Relaxed surfaces of CsPdF4 (C2/c)

Miller indices refer to the conventional cell with roughly a = 14.3 Å, b = 5.8 Å, c = 5.8 Å, beta = 113.3°. A slab's termination, or an adsorbate's site, needn't be the most stable one. Unless it was free, the lattice is the bulk crystal's, which may come from another functional.

A (100) slab (4 Cs, 16 F and 4 Pd atoms), relaxed in r2SCAN:
24
Lattice="5.6548 0 0 0 5.7036 0 0 0 29.2484" pbc="T T F"
Cs 4.063 4.41 8.827
F 4.387 1.571 9.493
F 1.227 4.079 9.494
F 2.515 0.294 11.086
Pd 4.181 1.439 11.406
F 3.093 3.227 11.446
Pd 1.344 4.28 11.409
F 5.26 5.344 11.435
F 0.198 2.557 11.784
F 3.979 1.311 13.314
F 1.452 4.473 13.319
Cs 4.225 4.22 14.504
Cs 1.276 1.484 14.744
F 4.05 1.231 15.93
F 1.522 4.392 15.934
F 5.303 3.146 17.464
F 0.242 0.36 17.814
Pd 4.158 1.424 17.839
F 2.409 2.476 17.802
Pd 1.321 4.265 17.842
F 2.986 5.41 18.163
F 4.275 1.625 19.755
F 1.114 4.132 19.756
Cs 1.439 1.293 20.421

A (100) slab (4 Cs, 16 F and 4 Pd atoms, net moment 1.4 μB), relaxed in r2SCAN with the first 10 atoms held:
24
Lattice="5.6548 0 0 0 5.7036 0 0 0 27.9438" pbc="T T F"
Pd 4.203 1.426 11.407
Pd 1.375 4.278 11.407
F 0.272 2.502 11.632
F 3.1 3.202 11.632
F 4.145 1.235 13.32
F 1.317 4.469 13.32
Cs 1.337 1.503 14.624
Cs 4.164 4.201 14.624
F 4.184 1.235 15.929
F 1.357 4.469 15.929
Cs 1.277 1.364 8.989
Cs 4.125 4.3 8.985
F 4.147 1.512 9.209
F 1.349 4.141 9.361
F 2.517 0.302 11.18
F 5.349 5.388 11.175
F 2.595 2.692 17.561
F 5.422 3.01 17.561
F 0.134 0.206 17.883
Pd 4.167 1.429 17.884
Pd 1.339 4.273 17.886
F 2.962 5.496 17.882
F 4.148 1.619 19.723
F 1.321 4.083 19.724

A (111) slab (6 Cs, 24 F and 6 Pd atoms, net moment 1.1 μB), relaxed in r2SCAN with the first 12 atoms held:
36
Lattice="7.5564 0 0 -0.094 8.0312 0 0 0 26.2212" pbc="T T F"
F 2.687 2.448 11.61
F 2.296 5.525 11.889
F 5.056 6.102 12.307
F 5.247 1.816 12.536
F 3.061 8.022 13.179
Cs 7.293 4.036 13.413
Pd 3.568 1.973 13.459
Pd 3.521 5.989 13.459
Cs 7.304 7.942 13.505
F 3.981 3.956 13.739
F 1.888 2.13 14.382
F 1.986 5.876 14.612
F 0.27 1.64 8.642
F 0.504 6.44 8.582
F 3.092 1.963 9.004
F 3.149 5.957 9.296
Cs 5.344 8.02 9.631
F 1.111 4.119 9.816
Cs 5.184 3.893 9.979
Pd 1.485 1.972 10.08
Pd 1.439 6.019 10.159
F 1.715 7.909 10.587
F 7.303 6.069 11.075
F 7.47 1.965 11.229
F 4.668 6.319 15.032
F 4.483 1.666 15.18
F 7.427 2.076 16.129
F 7.441 5.879 16.22
Cs 2.092 8.014 16.725
Cs 2.323 3.924 16.802
F 5.434 3.973 16.875
Pd 5.689 6.006 17.04
Pd 5.726 1.944 17.054
F 6.052 7.994 17.327
F 3.958 6.116 17.894
F 4.054 1.827 18.017
